Relaxed surfaces of ScGe5Nb18S36 (P321)

Miller indices refer to the conventional cell with roughly a = 10.1 Å, c = 13.4 Å. A slab's termination, or an adsorbate's site, needn't be the most stable one. Unless it was free, the lattice is the bulk crystal's, which may come from another functional.

A (0001) slab (5 Ge, 18 Nb, 36 S and 1 Sc atoms), relaxed in r2SCAN:
60
Lattice="10.0785 0 0 -5.0393 8.7283 0 0 0 28.3352" pbc="T T F"
Ge 0 5.819 7.855
S 3.358 1.931 9.244
S 6.727 1.943 9.244
S -1.725 4.839 9.231
S 1.711 4.814 9.231
S 5.032 4.855 9.244
S 0.014 7.803 9.231
S 0.006 1.918 9.25
S -3.381 7.764 9.25
S 3.375 7.774 9.25
Nb 0 0 10.784
Nb 3.327 0.008 10.777
Nb 6.764 0.029 10.791
Nb 1.683 2.856 10.791
Nb 5.039 2.909 10.78
Nb 8.408 2.878 10.777
Nb 0 5.819 10.808
Nb 3.382 5.843 10.777
Nb 6.672 5.843 10.791
S 1.682 4.824 12.321
S -1.702 4.86 12.321
S 0.02 7.773 12.321
S 0.013 1.93 12.406
S 3.38 1.933 12.353
S 6.715 1.961 12.353
S 5.023 4.835 12.353
S -3.374 7.752 12.406
S 3.361 7.775 12.406
Sc 0 0 14.168
Ge 3.634 0 14.168
Ge -1.817 3.147 14.168
Ge 3.222 5.581 14.168
S 1.665 0.977 15.93
S 8.4 0.954 15.93
S 5.053 6.798 15.93
S 5.06 0.955 16.015
S -0.016 3.894 15.982
S 3.337 3.869 16.015
S 6.721 3.904 16.015
S -1.659 6.796 15.982
S 1.675 6.767 15.982
Nb 1.632 2.885 17.544
Nb 5.039 2.909 17.527
Nb -3.357 5.872 17.544
Nb 1.724 8.699 17.544
Nb 0 0 17.551
Nb -1.657 2.885 17.558
Nb 0 5.819 17.555
Nb 3.369 5.851 17.558
Nb -1.712 8.721 17.558
S 5.054 0.925 19.104
S 1.658 0.964 19.085
S 8.414 0.954 19.085
S -0.007 3.874 19.092
S 3.314 3.889 19.104
S 6.75 3.914 19.104
S -1.681 6.798 19.092
S 1.688 6.785 19.092
S 5.045 6.81 19.085
Ge 5.039 2.909 20.48

A (30-32) slab (20 Ge, 72 Nb, 144 S and 4 Sc atoms), relaxed in r2SCAN with the first 96 atoms held:
240
Lattice="10.0785 0 0 0 44.0289 0 0 0 25.4396" pbc="T T F"
S 1.684 6.478 11.197
S 5.045 6.473 11.183
S 8.401 6.482 11.187
S 1.667 21.147 11.179
S 8.398 21.137 11.2
S 5.033 21.156 11.193
S 1.672 35.824 11.186
S 5.053 35.822 11.181
S 8.401 35.82 11.196
Nb 6.723 4.681 11.443
Nb 1.7 12 11.445
Nb 8.398 26.659 11.446
Nb 0 4.646 11.457
Nb 3.369 4.686 11.47
Nb 5.039 11.97 11.451
Nb 8.391 11.977 11.46
Nb 0 19.309 11.451
Nb 6.694 19.343 11.476
Nb 3.358 19.357 11.482
Nb 1.655 26.674 11.452
Nb 5.039 26.707 11.477
Nb 0 34.047 11.478
Nb 3.352 34.039 11.468
Nb 6.74 34.016 11.483
Nb 1.684 41.336 11.485
Nb 8.408 41.33 11.458
Nb 5.039 41.371 11.471
S 0.013 10.194 11.747
S 3.362 10.196 11.732
S 6.711 10.192 11.742
S 3.358 24.879 11.728
S 6.707 24.87 11.749
S 10.072 24.86 11.735
S 0.006 39.544 11.745
S 3.362 39.534 11.741
S 6.723 39.538 11.731
Ge 8.271 0.505 12.596
S 3.334 2.47 12.641
S 6.723 2.485 12.606
S 10.061 2.47 12.622
S 0.022 17.143 12.648
S 3.364 17.102 12.633
S 6.699 17.112 12.608
S 0.015 31.792 12.601
S 3.374 31.824 12.618
S 6.722 31.812 12.645
Ge 0 7.773 12.807
Sc 5.039 15.093 12.8
Ge 8.655 15.093 12.8
Ge 0 22.414 12.792
S 0.022 13.043 12.951
S 3.364 13.085 12.966
S 6.699 13.074 12.991
S 3.334 27.716 12.958
S 6.723 27.702 12.993
S 10.061 27.717 12.977
Ge 8.271 29.682 13.003
S 0.015 42.423 12.998
S 3.374 42.391 12.981
S 6.722 42.403 12.954
S 3.358 5.308 13.871
S 6.707 5.317 13.85
S 10.072 5.326 13.864
S 0.013 19.992 13.852
S 3.362 19.99 13.867
S 6.711 19.994 13.857
S 0.006 34.672 13.854
S 3.362 34.681 13.858
S 6.723 34.677 13.868
Nb 1.655 3.513 14.147
Nb 5.039 3.479 14.122
Nb 3.358 10.83 14.117
Nb 6.694 10.844 14.123
Nb 0 10.878 14.148
Nb 5.039 18.217 14.148
Nb 8.391 18.21 14.139
Nb 0 25.541 14.142
Nb 3.369 25.5 14.129
Nb 5.039 32.845 14.128
Nb 1.684 32.88 14.114
Nb 8.408 32.885 14.141
Nb 0 40.169 14.122
Nb 3.352 40.176 14.131
Nb 6.74 40.199 14.116
Nb 8.398 3.527 14.153
Nb 1.7 18.186 14.154
Nb 6.723 25.506 14.156
S 1.667 9.04 14.42
S 5.033 9.031 14.406
S 8.398 9.049 14.399
S 1.684 23.708 14.402
S 5.045 23.714 14.416
S 8.401 23.704 14.412
S 1.672 38.391 14.413
S 5.053 38.393 14.418
S 8.401 38.395 14.403
S 0 42.314 6.386
S 3.531 28.854 6.836
S 3.299 14.104 6.894
S 6.736 14.138 6.91
S 6.717 0.051 7.021
S 10.06 14.622 7.052
S 8.13 28.391 7.093
Ge 9.06 0.274 7.223
S 3.323 5.263 7.245
S 3.176 0.221 7.308
S 10.061 19.723 7.265
S 6.818 35.206 7.311
Ge 10.056 40.167 7.28
Ge 2.628 30.892 7.407
Ge 0.004 10.648 7.49
S 3.306 35.221 7.51
S 6.7 6.559 7.628
S 0.438 30.261 7.691
S 3.248 21.435 7.769
S 6.825 21.482 7.808
S 0.124 7.189 8.038
Ge 1.945 15.618 8.013
Ge 8.109 15.649 7.963
S 9.984 36.678 8.061
Sc 5.013 1.219 8.466
Nb 10.011 27.953 8.815
Nb 1.74 5.716 8.928
Nb 4.916 5.706 8.933
Nb 0.016 12.976 8.863
Nb 3.509 12.974 8.903
Nb 6.57 12.976 8.916
Nb 6.871 27.803 8.923
Nb 3.3 27.882 8.933
Nb 5.152 34.983 8.919
S 5.073 40.8 8.934
Nb 0.02 42.514 8.931
Nb 3.294 42.535 8.925
Nb 6.82 42.554 8.862
Nb 8.506 5.823 8.953
S 5.05 11.121 9.039
Nb 1.523 20.287 8.958
Nb 8.537 20.288 8.97
Nb 5.036 20.504 8.952
S 1.605 26.131 8.963
S 5.039 26.116 8.963
Nb 8.496 35.077 8.992
Nb 1.438 35.179 8.974
S 1.738 40.654 9.016
S 8.372 40.668 9.008
S 1.719 11.191 9.06
S 8.369 11.193 9.056
S 8.452 25.988 9.091
S 8.415 3.621 9.848
S 5.115 3.537 9.877
S 1.577 3.552 9.932
S 5.024 18.317 9.861
S 8.418 32.871 9.912
S 1.674 32.955 9.897
S 1.72 18.202 9.991
S 8.351 18.196 9.993
S 5.042 32.903 9.959
S 1.728 14.262 10.136
Sc 0.079 30.971 10.062
S 8.376 14.233 10.168
Ge 5.044 23.981 10.221
Ge 5.052 38.664 10.22
S 5.037 14.26 10.287
S 5.083 28.935 10.277
S 5.099 43.615 10.33
Ge 3.018 1.746 10.416
S 1.674 28.941 10.404
S 8.413 28.965 10.395
S 1.673 43.59 10.397
S 8.392 43.572 10.357
S 1.669 1.245 15.203
S 8.401 1.229 15.204
S 1.691 30.645 15.237
S 5.08 1.254 15.306
S 5.066 15.925 15.289
S 5.048 30.645 15.289
S 8.415 30.633 15.269
Ge 5.031 6.242 15.363
S 1.636 15.977 15.377
Ge 5.061 35.597 15.365
S 8.442 15.937 15.453
S 1.702 11.971 15.624
S 8.349 11.992 15.627
S 1.733 26.669 15.645
S 5.065 41.301 15.643
Sc 0.046 43.267 15.571
S 5.025 11.851 15.738
S 5.037 26.559 15.716
S 8.367 26.669 15.663
S 1.734 41.318 15.672
S 8.363 41.37 15.653
S 8.447 4.21 16.5
S 1.629 33.549 16.525
S 8.417 33.465 16.547
S 1.607 4.052 16.629
S 5.036 4.082 16.628
Nb 1.518 9.873 16.65
Nb 8.546 9.892 16.635
Ge 3.243 14.383 16.623
S 8.36 18.93 16.581
S 1.758 19.02 16.578
S 5.04 19.007 16.576
Nb 5.065 24.372 16.64
Nb 1.559 24.567 16.622
Nb 8.512 24.56 16.626
S 5.077 33.518 16.602
Nb 5.141 39.152 16.618
Nb 8.382 39.177 16.616
Nb 3.312 2.305 16.666
Nb 6.855 2.394 16.676
Nb 5.02 9.661 16.654
Nb 3.42 17.177 16.707
Nb 6.599 17.186 16.661
Nb 0.093 17.314 16.709
Nb 3.305 31.76 16.749
Nb 1.606 39.182 16.658
Nb 9.997 2.239 16.779
Nb 6.749 31.647 16.799
Nb 0.071 31.666 16.778
S 6.781 37.722 17.556
S 3.233 8.606 17.734
S 6.821 8.682 17.774
Ge 8.485 14.778 17.841
S 6.817 23.512 17.903
S 3.284 23.56 17.891
S 0.437 43.971 17.925
Ge 3.415 29.295 18.147
S 3.377 38.572 18.078
Ge 2.628 43.336 18.228
S 0.003 24.883 18.341
S 8.407 30.791 18.303
S 10.022 39.424 18.299
S 10.065 10.409 18.355
S 8.117 1.81 18.506
S 3.345 15.641 18.489
S 1.742 30.922 18.5
S 4.953 31.032 18.519
S 6.645 15.932 18.608
S 0.037 16.189 18.712
S 3.563 1.334 18.765

A (01-11) slab (20 Ge, 72 Nb, 144 S and 4 Sc atoms), relaxed in r2SCAN with the first 104 atoms held:
240
Lattice="16.8259 0 0 6.0369 19.2318 0 0 0 29.5611" pbc="T T F"
S 13.849 0.918 11.943
Nb 16.155 1.962 11.888
Nb 17.132 5.186 11.915
S 15.892 7.32 11.926
Nb 18.145 8.384 11.878
S 16.868 10.534 11.943
Nb 19.174 11.578 11.888
Nb 20.151 14.801 11.915
S 18.911 16.936 11.926
Nb 21.163 18 11.878
S 14.905 4.121 11.951
S 17.924 13.737 11.951
S 6.488 3.239 12.345
S 7.481 6.45 12.342
S 9.506 12.855 12.345
S 10.499 16.066 12.342
S 5.475 0.04 12.351
S 8.493 9.656 12.351
Ge 6.022 8.673 12.525
Ge 9.04 18.289 12.525
S 1.568 1.27 12.704
S 2.579 4.479 12.685
S 3.571 7.695 12.685
S 4.586 10.886 12.704
S 5.598 14.094 12.685
S 6.59 17.311 12.685
S 10.017 0.398 13.08
Nb 8.707 2.549 13.144
S 11.002 3.584 13.057
Nb 9.719 5.731 13.116
S 11.969 6.784 13.084
Nb 10.733 8.963 13.143
S 13.035 10.014 13.08
Nb 11.725 12.164 13.144
S 14.02 13.2 13.057
Nb 12.737 15.346 13.116
S 14.988 16.4 13.084
Nb 13.751 18.579 13.143
Ge 13.597 2.908 13.922
Ge 16.616 12.524 13.922
Nb 1.346 3.125 14.35
Nb 2.358 6.303 14.342
Nb 4.365 12.741 14.35
Nb 5.376 15.919 14.342
S 15.922 2.072 14.382
S 16.91 5.273 14.371
S 17.905 8.459 14.35
Nb 3.313 9.523 14.364
S 18.94 11.688 14.382
S 19.929 14.889 14.371
S 20.924 18.075 14.35
Nb 6.332 19.139 14.364
S 7.496 1.176 14.784
S 8.494 4.374 14.775
S 9.508 7.565 14.786
S 10.515 10.792 14.784
S 11.513 13.99 14.775
S 12.526 17.181 14.786
S 3.576 2.407 15.129
S 4.585 5.601 15.138
S 5.577 8.799 15.128
S 6.595 12.023 15.129
S 7.603 15.217 15.138
S 8.595 18.415 15.128
S 12 1.533 15.542
Nb 11.779 6.866 15.549
S 14 7.957 15.532
S 15.018 11.149 15.542
Nb 14.798 16.482 15.549
S 17.018 17.572 15.532
Nb 9.736 0.491 15.564
Nb 10.723 3.678 15.572
S 13.004 4.716 15.563
Nb 12.755 10.107 15.564
Nb 13.741 13.293 15.572
S 16.022 14.332 15.563
Ge 16.385 7.315 15.991
Ge 19.404 16.931 15.991
Nb 2.352 1.031 16.77
S 1.063 3.209 16.834
Nb 3.367 4.225 16.77
Nb 4.355 7.414 16.798
S 3.11 9.565 16.83
Nb 5.37 10.647 16.77
S 4.081 12.825 16.834
Nb 6.385 13.841 16.77
Nb 7.373 17.03 16.798
S 6.129 19.181 16.83
S 2.075 6.386 16.856
S 5.094 16.002 16.856
S 9.498 2.307 17.229
S 10.522 5.513 17.229
S 11.513 8.711 17.21
S 12.517 11.923 17.229
S 13.541 15.129 17.229
S 14.532 18.327 17.21
Ge 9.071 7.716 17.388
Ge 12.089 17.332 17.388
S 4.586 0.319 17.563
S 5.582 3.523 17.568
S 6.603 6.726 17.572
S 7.604 9.935 17.563
S 8.601 13.139 17.568
S 9.622 16.342 17.572
S 4.307 2.298 6.742
S 9.293 18.139 6.714
S 7.259 11.759 6.812
S 15.126 2.302 7.829
S 17.227 8.683 7.804
S 18.178 11.904 7.831
S 20.244 18.305 7.811
S 16.363 5.377 7.871
S 19.367 15.001 7.869
S 7.862 4.548 8.072
S 9.019 7.835 8.054
S 10.842 14.224 8.059
Nb 4.742 0.287 8.226
S 7.041 1.215 8.245
S 12.099 17.412 8.21
Nb 5.729 3.201 8.333
Nb 7.815 9.996 8.343
S 10.108 10.874 8.265
Nb 9.875 16.555 8.307
Nb 8.737 12.83 8.365
Nb 6.913 6.81 8.505
Ge 10.245 3.966 8.925
Ge 13.132 13.61 8.893
S 13.88 6.257 9.328
S 16.893 15.869 9.338
Nb 14.113 0.855 9.421
Nb 15.122 4.047 9.445
Nb 16.17 7.245 9.365
Nb 17.139 10.465 9.422
Nb 18.142 13.652 9.445
Nb 19.185 16.859 9.366
S 14.749 9.452 9.55
S 17.77 19.072 9.547
S 12.719 3.042 9.726
S 5.382 5.3 9.743
S 15.769 12.635 9.698
S 8.431 14.978 9.692
S 6.378 8.679 9.879
S 9.522 18.228 9.95
S 4.484 2.023 9.988
S 7.516 11.709 10.08
S 16.322 0.15 10.211
S 17.34 3.306 10.215
Ge 2.68 4.428 10.243
S 18.395 6.588 10.211
S 19.346 9.765 10.214
S 20.367 12.926 10.22
Ge 5.719 14.054 10.24
S 21.413 16.206 10.214
S 9.036 2.475 10.601
S 9.977 5.678 10.617
Nb 8.726 7.831 10.619
S 12.044 12.083 10.607
S 12.997 15.278 10.623
Nb 6.756 1.398 10.705
Nb 7.677 4.643 10.652
S 10.973 8.833 10.674
Nb 9.775 11.016 10.7
Nb 10.689 14.25 10.654
Nb 11.786 17.433 10.672
S 14.02 18.475 10.692
Ge 13.542 7.762 11.094
Ge 16.54 17.367 11.106
Sc 11.464 1.623 11.303
Sc 14.489 11.262 11.283
S 14.033 2.607 17.89
S 15.042 5.821 17.868
S 16.044 9.079 17.874
S 17.061 12.244 17.929
S 18.055 15.404 17.861
S 19.075 18.684 17.863
Nb 11.798 1.578 18.011
Nb 12.793 4.785 18.028
Nb 13.758 8.002 18.003
Nb 14.815 11.213 18.015
Nb 15.785 14.41 18.017
Nb 16.79 17.593 18.01
Ge 16.353 1.604 18.615
Sc 20.44 14.743 18.616
Sc 17.364 4.955 18.662
Ge 19.268 11.168 18.911
S 2.102 1.083 19.259
Nb 4.366 2.133 19.267
S 3.029 4.313 19.317
Nb 5.405 5.341 19.268
S 4.114 7.527 19.29
Nb 6.392 8.57 19.317
S 5.13 10.704 19.257
Nb 7.391 11.75 19.268
S 6.053 13.933 19.305
Nb 8.423 14.956 19.264
S 7.138 17.148 19.285
Nb 9.411 18.187 19.31
Ge 9.421 2.328 19.633
Ge 12.35 11.953 19.597
S 10.545 0.133 19.704
S 11.593 3.463 19.73
S 12.568 6.622 19.693
S 13.568 9.809 19.715
S 14.533 13.074 19.711
S 15.546 16.243 19.672
S 6.697 1.397 19.921
S 9.72 11.011 19.919
S 7.713 4.631 19.961
S 17.195 6.974 20.01
S 8.738 7.821 19.998
S 10.73 14.247 19.971
S 11.753 17.437 20
S 19.217 13.283 20.225
S 15.16 0.489 20.264
Nb 13.773 2.552 20.338
Nb 14.832 6.096 20.314
Nb 15.816 9.069 20.268
Nb 17.693 15.402 20.305
Nb 18.87 18.782 20.262
Nb 16.757 12.427 20.354
S 19.843 16.548 20.535
S 15.844 3.895 20.65
Ge 2.939 6.243 20.93
S 17.817 10.31 20.861
Ge 6.02 15.842 20.929
Nb 5.199 0.152 21.381
Nb 6.205 3.272 21.366
Nb 7.26 6.549 21.412
Nb 8.219 9.767 21.381
Nb 9.215 12.878 21.369
Nb 10.278 16.174 21.42
S 4.049 2.233 21.795
S 5.156 5.431 21.821
S 6.104 8.648 21.848
S 7.059 11.845 21.795
S 8.177 15.045 21.823
S 9.118 18.269 21.843
S 12.733 1.189 22.022
S 14.839 7.75 22.03
S 16.742 14.115 22.07

A (13-41) slab (25 Ge, 90 Nb, 180 S and 5 Sc atoms), relaxed in r2SCAN with the first 107 atoms held:
300
Lattice="16.8259 0 0 4.3034 29.5644 0 0 0 26.6129" pbc="T T F"
Ge 15.077 20.147 11.228
Nb 5.742 1.05 11.417
S 8.498 7.67 11.424
Nb 12.745 10.941 11.434
S 15.531 17.528 11.428
Nb 19.793 20.772 11.448
Ge 7.762 21.584 11.439
S 5.755 27.39 11.434
S 14.895 4.807 11.582
Sc 17.468 11.566 11.621
S 5.107 14.644 11.575
S 12.178 24.537 11.579
S 12.978 8.456 11.657
S 3.206 18.303 11.685
S 10.249 28.165 11.704
Nb 15.148 2.335 11.81
S 2.576 5.602 11.802
Nb 5.346 12.183 11.83
S 9.617 15.47 11.81
Nb 12.369 22.082 11.826
S 16.667 25.317 11.811
Ge 3.034 2.985 12.015
S 3.479 0.389 12.236
Nb 7.736 3.665 12.215
S 10.506 10.225 12.229
Nb 14.744 13.513 12.223
S 17.545 20.097 12.233
Nb 4.964 23.354 12.223
S 16.9 7.377 12.345
S 7.109 17.278 12.365
S 14.179 27.11 12.357
S 7.976 1.205 12.47
S 15.051 11.026 12.476
S 5.247 20.851 12.475
Nb 17.132 4.935 12.617
S 4.578 8.176 12.598
Nb 7.388 14.773 12.606
S 11.623 18.029 12.612
Nb 14.429 24.645 12.627
S 18.672 27.902 12.6
Ge 12.514 4.314 12.658
S 5.484 2.958 13.006
Nb 9.722 6.227 13.006
S 12.528 12.815 13.025
Nb 16.765 16.058 12.992
S 19.563 22.658 13.025
Nb 7.015 25.908 13.008
S 11.881 0.101 13.125
S 2.057 9.968 13.143
Ge 4.514 16.51 13.149
S 17.048 13.585 13.239
S 9.106 19.821 13.178
S 7.237 23.461 13.248
S 9.989 3.759 13.276
S 16.374 0.893 13.414
Nb 2.337 7.494 13.381
S 6.599 10.738 13.401
Nb 9.404 17.33 13.402
S 13.625 20.598 13.39
Nb 16.439 27.188 13.414
Ge 4.288 27.857 13.61
S 7.488 5.536 13.817
Nb 11.779 8.761 13.799
S 14.535 15.381 13.807
Nb 18.782 18.652 13.817
S 4.742 25.239 13.811
Nb 9.004 28.483 13.831
Ge 13.799 29.295 13.822
S 13.912 2.683 13.962
S 4.106 12.518 13.965
S 19.015 16.166 14.039
Sc 6.679 19.277 14.004
S 11.144 22.354 13.958
S 11.982 6.311 14.086
S 9.243 26.014 14.067
Nb 14.102 0.229 14.208
S 1.575 3.463 14.194
Nb 4.359 10.045 14.192
S 8.613 13.313 14.185
Nb 11.383 19.894 14.212
S 15.654 23.181 14.193
Ge 9.071 10.696 14.398
Nb 6.697 1.5 14.605
S 9.516 8.1 14.619
Nb 13.773 11.376 14.598
S 16.543 17.936 14.611
Nb 3.955 21.224 14.606
S 6.756 27.807 14.616
S 15.913 5.256 14.739
S 6.111 15.088 14.728
S 13.146 24.989 14.747
S 14.013 8.916 14.852
S 4.262 18.736 14.858
S 11.283 28.562 14.858
Nb 16.162 2.792 15.01
S 3.579 6.049 14.983
Ge 18.551 12.025 15.04
Nb 6.343 12.645 15
S 10.614 15.887 14.98
Nb 13.425 22.484 14.989
S 17.66 25.74 14.994
S 4.471 0.804 15.407
Nb 8.749 4.055 15.39
S 11.521 10.668 15.389
Nb 15.759 13.937 15.389
S 18.565 20.526 15.407
Nb 5.976 23.769 15.374
S 4.138 10.456 6.705
S 10.586 20.579 6.837
S 5.814 2.431 6.928
S 19.885 22.125 6.934
S 12.726 12.319 6.971
S 11.913 1.922 7.513
Ge 10.152 0.245 7.646
S 10.098 5.461 7.687
S 17.098 15.272 7.692
S 16.16 2.611 7.82
S 6.55 12.58 7.764
Nb 16.644 17.609 7.839
S 7.473 25.213 7.784
Nb 6.871 27.447 7.835
Nb 9.607 7.821 7.858
Ge 4.786 18.324 7.966
S 13.765 22.178 7.954
Nb 2.651 9.471 8.143
Nb 16.898 29.133 8.102
S 14.464 17.256 8.248
S 7.415 7.398 8.311
S 4.022 14.125 8.276
Nb 9.666 19.032 8.308
Nb 4.898 0.748 8.41
S 12.03 8.181 8.37
S 19.175 17.993 8.366
S 11.254 24.096 8.38
S 4.682 27.165 8.393
S 9.329 27.866 8.411
Nb 11.843 10.637 8.453
S 8.394 15.177 8.476
Nb 18.983 20.517 8.453
S 13.734 4.513 8.569
S 1.482 5.176 8.637
S 15.708 24.929 8.581
Nb 11.631 21.686 8.691
Nb 14.103 1.987 8.789
Nb 4.389 11.651 8.791
Ge 8.656 12.807 8.782
S 2.571 0.128 8.911
S 9.517 9.963 9.011
S 16.645 19.778 8.986
S 13.211 26.581 9.007
Nb 6.686 3.008 9.073
Sc 11.469 3.92 9.1
Nb 13.637 12.901 9.115
Ge 18.692 13.94 9.063
Nb 3.885 22.639 9.129
S 15.88 6.961 9.155
S 3.629 7.727 9.338
S 5.926 16.865 9.328
S 7.092 0.661 9.411
Nb 16.108 4.455 9.449
S 14.055 10.54 9.387
Nb 6.26 14.398 9.434
S 4.358 20.278 9.449
S 10.74 17.399 9.472
Nb 13.475 24.149 9.453
S 17.753 27.393 9.47
Ge 17.773 24.795 9.675
Nb 8.736 5.851 9.815
Nb 15.766 15.678 9.82
Nb 6.07 25.572 9.804
S 4.481 2.571 9.919
S 17.87 9.638 9.923
S 8.027 19.391 9.914
Ge 11.041 26 9.888
S 15.187 29.245 9.898
S 9.01 3.319 10.025
S 11.456 12.452 10.03
S 15.982 13.132 10.045
S 18.485 22.28 10.025
S 6.221 23.024 10.006
S 15.349 0.458 10.199
Nb 1.32 6.981 10.183
Nb 15.404 26.774 10.222
S 5.67 10.281 10.267
Nb 8.324 16.907 10.257
S 12.655 20.136 10.26
S 6.495 5.048 10.502
S 13.499 14.93 10.543
S 3.778 24.742 10.505
Nb 10.728 8.349 10.593
Nb 17.825 18.182 10.612
Nb 7.995 28.1 10.598
Ge 15.327 8.56 10.749
S 10.139 21.968 10.701
S 3.08 12.097 10.836
S 12.787 2.291 10.864
S 11.013 5.888 10.883
S 18.045 15.734 10.866
S 8.26 25.659 10.915
S 0.555 3.016 11.001
Nb 3.376 9.616 11.028
S 7.604 12.887 11.005
Nb 10.365 19.451 11.011
Nb 17.424 29.379 11.022
S 14.69 22.732 11.074
S 17.904 7.778 15.5
S 8.049 17.697 15.543
Ge 10.612 24.484 15.489
S 15.158 27.513 15.534
S 9.03 1.594 15.566
S 16.073 11.427 15.56
S 6.241 21.287 15.616
Nb 1.365 5.318 15.832
Nb 8.345 15.196 15.784
S 12.664 18.463 15.842
Nb 15.437 25.027 15.805
S 19.675 28.227 15.752
Ge 6.132 5.881 15.904
S 5.559 8.659 15.922
S 13.51 13.285 16.14
S 6.465 3.408 16.216
Nb 10.724 6.719 16.246
Nb 17.821 16.452 16.204
S 3.676 23.119 16.15
Nb 7.995 26.435 16.215
S 12.922 0.453 16.403
S 0.688 1.117 16.411
S 3.114 10.404 16.439
S 10.232 20.23 16.434
S 14.767 21.004 16.388
S 8.262 23.842 16.45
Ge 15.374 7.922 16.497
S 7.628 11.135 16.487
Sc 12.716 27.052 16.524
S 10.931 4.212 16.566
Nb 3.266 7.874 16.636
S 18.004 14.003 16.62
Nb 10.39 17.745 16.59
Nb 17.394 27.559 16.6
Ge 15.53 18.461 16.798
Sc 14.773 5.289 16.85
Nb 3.014 19.079 16.948
S 8.408 6.128 16.971
Nb 12.677 9.271 17.016
S 4.96 13.101 16.992
S 15.425 15.877 17.022
S 12.088 22.847 17.037
S 5.573 25.852 16.988
Nb 10.041 28.981 16.999
Nb 15.282 0.604 17.245
S 3.284 16.584 17.225
S 10.373 26.398 17.187
S 14.72 2.905 17.256
Nb 12.559 20.5 17.294
S 2.617 3.724 17.429
S 12.927 6.791 17.427
Nb 5.42 10.746 17.353
S 9.542 13.593 17.404
Ge 7.586 19.529 17.494
S 16.619 23.47 17.472
Nb 7.752 1.865 17.62
Nb 14.895 11.79 17.62
Nb 4.781 21.598 17.671
Nb 17.128 3.049 17.762
S 10.523 8.602 17.811
S 7.874 28.16 17.845
S 17.631 18.292 17.853
S 12.423 28.946 17.935
Nb 7.19 12.965 18.001
S 6.936 15.456 17.986
S 5.321 19.173 18.05
Nb 14.303 22.756 17.975
S 14.061 25.274 17.99
S 16.901 5.496 18.073
S 4.756 6.402 18.148
Nb 6.69 24.216 18.109
S 18.809 25.907 18.055
S 14.944 9.332 18.173
S 11.605 16.306 18.245
Nb 9.229 4.34 18.336
Nb 16.337 14.058 18.334
Ge 13.051 13.606 18.496
Ge 4.536 15.051 18.456
Nb 9.405 15.695 18.537
S 19.562 20.943 18.528
S 5.667 1.263 18.588
Nb 2.54 5.952 18.574
Nb 16.435 25.705 18.592
S 1.882 8.149 18.727
S 12.685 11.313 18.659
S 9.006 18.089 18.73
S 16.12 27.932 18.788
Ge 11.583 3.514 18.872
S 9.689 2.109 19.151
Ge 20.316 27.147 19.3
S 16.611 12.034 19.376
S 19.61 29.308 19.43
S 6.203 11.397 19.527
S 13.482 21.052 19.454
S 5.778 22.695 19.587
